Relaxed structures: P-6m2 TaN(10-10) on R-3m Y2C(10-14)

13 cells of TaN(10-10) on 4 of Y2C(10-14), with [1-212] along [4-40-1]; the film is strained by −0.9% and −1.9% in the plane and +0.7% along its normal. The learned potential PET-MAD placed the film on the substrate, for up to three pairs of terminations. DFT then relaxed up to 6 Å on each side of the interface, with the rest of the substrate held and the rest of the film rigid, and the same atoms of each slab alone.

The interface (20 C, 65 N, 65 Ta and 40 Y atoms), relaxed in r2SCAN+rVV10:
190
Lattice="7.2204 7.3896 0 -7.2204 7.3896 0 0 0 38.4" pbc="T T F"
Y -5.42 6.113 7.351
Y -1.809 6.113 7.351
Y 1.801 6.113 7.351
Y 5.411 6.113 7.351
C -0.004 0.276 7.597
Y -1.805 1.993 7.579
Y 1.805 1.993 7.579
C -3.615 7.666 7.597
C -0.004 7.666 7.597
C 3.606 7.666 7.597
Y -1.805 9.383 7.579
Y 1.805 9.383 7.579
Y 0 0.418 9.993
C -1.808 2.117 10.011
C 1.802 2.117 10.011
Y -3.61 7.807 9.993
Y 0 7.807 9.993
Y 3.61 7.807 9.993
C -1.808 9.506 10.011
C 1.802 9.506 10.011
Y -3.611 3.819 10.096
Y -0.001 3.819 10.096
Y 3.61 3.819 10.096
Y -0.001 11.209 10.096
Y -1.805 2.161 12.492
Y 1.805 2.161 12.492
Y -1.805 9.55 12.492
Y 1.805 9.55 12.492
C -3.61 3.862 12.592
C 0 3.862 12.592
C 3.61 3.862 12.592
C 0 11.252 12.592
Y -5.415 5.563 12.692
Y -1.805 5.563 12.692
Y 1.805 5.563 12.692
Y 5.415 5.563 12.692
Y -3.596 3.94 15.082
Y 0.002 3.963 15.097
Y 3.618 3.974 15.103
C -5.407 5.577 15.068
C -1.774 5.613 15.122
C 5.392 5.643 15.118
Y -0.017 11.35 15.095
C 1.798 5.623 15.161
Y -3.612 7.29 15.225
Y -0.002 7.322 15.212
Y 3.609 7.326 15.219
Y 0.001 14.689 15.246
C -7.092 7.301 17.531
C -3.602 7.263 17.516
C 3.53 7.632 17.496
C 0.013 7.684 17.488
Y -5.38 5.64 17.722
Y -1.851 5.796 17.817
Y 1.765 9.261 17.817
Y 5.467 5.852 17.89
Y 1.797 6.071 17.902
Y -1.77 9.048 17.982
Y 5.367 9.032 18.033
Y -5.364 8.808 18.051
N -2.317 4.699 20.108
N -1.8 7.493 20.109
N 1.553 9.723 20.105
N -1.287 10.249 20.121
N 2.06 12.62 20.098
N -0.759 13.123 20.136
N -0.161 1.315 20.159
N 3.17 3.452 20.194
N 0.437 4.109 20.196
N 3.772 6.253 20.158
N 1.045 6.852 20.183
N -4.652 8.112 20.214
N 4.365 9.219 20.152
Ta -3.486 6.366 20.828
Ta -6.281 6.922 20.834
Ta 2.674 8.026 20.841
Ta 3.21 10.907 20.81
Ta 0.401 11.447 20.807
Ta -1.235 2.978 20.922
Ta -0.672 5.789 20.914
Ta 5.416 7.469 20.891
Ta -0.118 8.593 20.854
Ta -2.939 9.176 20.942
Ta -2.373 11.982 20.91
Ta 1.505 2.394 20.978
Ta 2.102 5.182 20.956
N 1.807 11.174 22.541
N 0.128 2.656 22.634
N -2.646 3.231 22.58
N 3.481 4.912 22.627
N 0.702 5.496 22.628
N -2.091 6.068 22.581
N -4.874 6.624 22.566
N 6.803 7.19 22.581
N 4.03 7.764 22.584
N 1.268 8.331 22.571
N -1.517 8.89 22.595
N -4.313 9.463 22.64
N -0.963 11.727 22.578
Ta -3.756 4.925 23.423
Ta -0.412 7.202 23.448
Ta -3.198 7.751 23.45
Ta 2.918 9.475 23.427
Ta 0.148 10.034 23.427
Ta 0.694 12.871 23.425
Ta 1.805 3.786 23.484
Ta -0.978 4.364 23.461
Ta 5.143 6.054 23.452
Ta 2.369 6.636 23.457
Ta -5.978 8.318 23.46
Ta 5.688 8.901 23.454
Ta -2.631 10.597 23.465
N -0.138 1.226 25.155
N 3.194 3.5 25.155
N 0.417 4.068 25.155
N -2.36 4.636 25.155
N 3.75 6.342 25.155
N 0.973 6.91 25.155
N -1.804 7.479 25.155
N -4.581 8.047 25.155
N 4.305 9.184 25.155
N 1.528 9.752 25.155
N -1.249 10.321 25.155
N 2.084 12.595 25.155
N -0.693 13.163 25.155
Ta 1.528 2.362 26.011
Ta -1.249 2.931 26.011
Ta 2.084 5.204 26.011
Ta -0.693 5.773 26.011
Ta -3.471 6.341 26.011
Ta -6.248 6.91 26.011
Ta 5.416 7.478 26.011
Ta 2.639 8.047 26.011
Ta -0.138 8.615 26.011
Ta -2.915 9.183 26.011
Ta 3.194 10.889 26.011
Ta 0.417 11.457 26.011
Ta -2.36 12.026 26.011
N 0.138 2.645 27.7
N -2.639 3.213 27.7
N 3.47 4.918 27.7
N 0.693 5.487 27.7
N -2.084 6.055 27.7
N -4.861 6.624 27.7
N 6.803 7.192 27.7
N 4.026 7.761 27.7
N 1.249 8.329 27.7
N -1.529 8.898 27.7
N -4.306 9.466 27.7
N 1.804 11.171 27.7
N -0.973 11.74 27.7
Ta 1.808 3.783 28.557
Ta -0.969 4.351 28.557
Ta -3.747 4.919 28.557
Ta 5.14 6.056 28.557
Ta 2.363 6.625 28.557
Ta -0.414 7.193 28.557
Ta -3.191 7.761 28.557
Ta -5.968 8.33 28.557
Ta 5.696 8.898 28.557
Ta 2.919 9.467 28.557
Ta 0.141 10.035 28.557
Ta -2.636 10.604 28.557
Ta 0.697 12.877 28.557
N -0.138 1.227 30.244
N 3.194 3.501 30.244
N 0.417 4.069 30.244
N -2.36 4.638 30.244
N 3.75 6.343 30.244
N 0.972 6.911 30.244
N -1.804 7.48 30.244
N -4.582 8.048 30.244
N 4.305 9.185 30.244
N 1.528 9.754 30.244
N -1.249 10.322 30.244
N 2.083 12.596 30.244
N -0.694 13.164 30.244
Ta 1.53 2.364 31.109
Ta -1.247 2.932 31.109
Ta 2.085 5.206 31.109
Ta -0.692 5.774 31.109
Ta -3.469 6.343 31.109
Ta -6.246 6.911 31.109
Ta 5.418 7.479 31.109
Ta 2.641 8.048 31.109
Ta -0.137 8.616 31.109
Ta -2.914 9.185 31.109
Ta 3.196 10.89 31.109
Ta 0.419 11.459 31.109
Ta -2.358 12.027 31.109

The strained slab of P-6m2 TaN(10-10) alone (65 N and 65 Ta atoms), relaxed in r2SCAN+rVV10:
130
Lattice="7.2204 7.3896 0 -7.2204 7.3896 0 0 0 24" pbc="T T F"
N -0.129 1.222 6.559
N 3.203 3.496 6.559
N 0.426 4.064 6.559
N -2.351 4.633 6.559
N 3.759 6.338 6.559
N 0.982 6.906 6.559
N -1.795 7.475 6.559
N -4.572 8.043 6.559
N 4.314 9.18 6.559
N 1.537 9.749 6.559
N -1.24 10.317 6.559
N 2.093 12.591 6.559
N -0.684 13.159 6.559
Ta 1.537 2.359 7.171
Ta -1.24 2.927 7.171
Ta 2.093 5.201 7.171
Ta -0.684 5.77 7.171
Ta -3.461 6.338 7.171
Ta -6.238 6.906 7.171
Ta 5.425 7.475 7.171
Ta 2.648 8.043 7.171
Ta -0.129 8.612 7.171
Ta -2.906 9.18 7.171
Ta 3.203 10.885 7.171
Ta 0.426 11.454 7.171
Ta -2.351 12.022 7.171
N 0.149 2.643 8.93
N -2.628 3.211 8.93
N 3.481 4.917 8.93
N 0.704 5.485 8.93
N -2.073 6.054 8.93
N -4.85 6.622 8.93
N 6.814 7.191 8.93
N 4.037 7.759 8.93
N 1.259 8.327 8.93
N -1.518 8.896 8.93
N -4.295 9.464 8.93
N 1.815 11.169 8.93
N -0.962 11.738 8.93
Ta 1.815 3.78 9.78
Ta -0.962 4.349 9.78
Ta -3.739 4.917 9.78
Ta 5.147 6.054 9.78
Ta 2.37 6.622 9.78
Ta -0.407 7.191 9.78
Ta -3.184 7.759 9.78
Ta -5.961 8.328 9.78
Ta 5.703 8.896 9.78
Ta 2.926 9.465 9.78
Ta 0.148 10.033 9.78
Ta -2.629 10.601 9.78
Ta 0.704 12.875 9.78
N -0.129 1.223 11.49
N 3.203 3.497 11.49
N 0.426 4.065 11.49
N -2.351 4.634 11.49
N 3.759 6.339 11.49
N 0.981 6.907 11.49
N -1.796 7.476 11.49
N -4.573 8.044 11.49
N 4.314 9.181 11.49
N 1.537 9.749 11.49
N -1.24 10.318 11.49
N 2.092 12.592 11.49
N -0.685 13.16 11.49
Ta 1.537 2.359 12.346
Ta -1.24 2.928 12.346
Ta 2.092 5.202 12.346
Ta -0.685 5.77 12.346
Ta -3.462 6.338 12.346
Ta -6.239 6.907 12.346
Ta 5.425 7.475 12.346
Ta 2.648 8.044 12.346
Ta -0.129 8.612 12.346
Ta -2.906 9.181 12.346
Ta 3.203 10.886 12.346
Ta 0.426 11.454 12.346
Ta -2.351 12.023 12.346
N 0.146 2.642 14.035
N -2.631 3.21 14.035
N 3.479 4.916 14.035
N 0.702 5.484 14.035
N -2.075 6.053 14.035
N -4.852 6.621 14.035
N 6.811 7.189 14.035
N 4.034 7.758 14.035
N 1.257 8.326 14.035
N -1.52 8.895 14.035
N -4.297 9.463 14.035
N 1.813 11.168 14.035
N -0.964 11.737 14.035
Ta 1.816 3.78 14.892
Ta -0.961 4.348 14.892
Ta -3.738 4.916 14.892
Ta 5.149 6.053 14.892
Ta 2.372 6.622 14.892
Ta -0.405 7.19 14.892
Ta -3.182 7.759 14.892
Ta -5.959 8.327 14.892
Ta 5.704 8.895 14.892
Ta 2.927 9.464 14.892
Ta 0.15 10.032 14.892
Ta -2.627 10.601 14.892
Ta 0.706 12.874 14.892
N -0.13 1.224 16.579
N 3.203 3.498 16.579
N 0.426 4.066 16.579
N -2.351 4.635 16.579
N 3.758 6.34 16.579
N 0.981 6.909 16.579
N -1.796 7.477 16.579
N -4.573 8.045 16.579
N 4.314 9.182 16.579
N 1.537 9.751 16.579
N -1.24 10.319 16.579
N 2.092 12.593 16.579
N -0.685 13.161 16.579
Ta 1.538 2.361 17.444
Ta -1.239 2.929 17.444
Ta 2.094 5.203 17.444
Ta -0.683 5.771 17.444
Ta -3.46 6.34 17.444
Ta -6.237 6.908 17.444
Ta 5.426 7.477 17.444
Ta 2.649 8.045 17.444
Ta -0.128 8.613 17.444
Ta -2.905 9.182 17.444
Ta 3.205 10.887 17.444
Ta 0.428 11.456 17.444
Ta -2.349 12.024 17.444
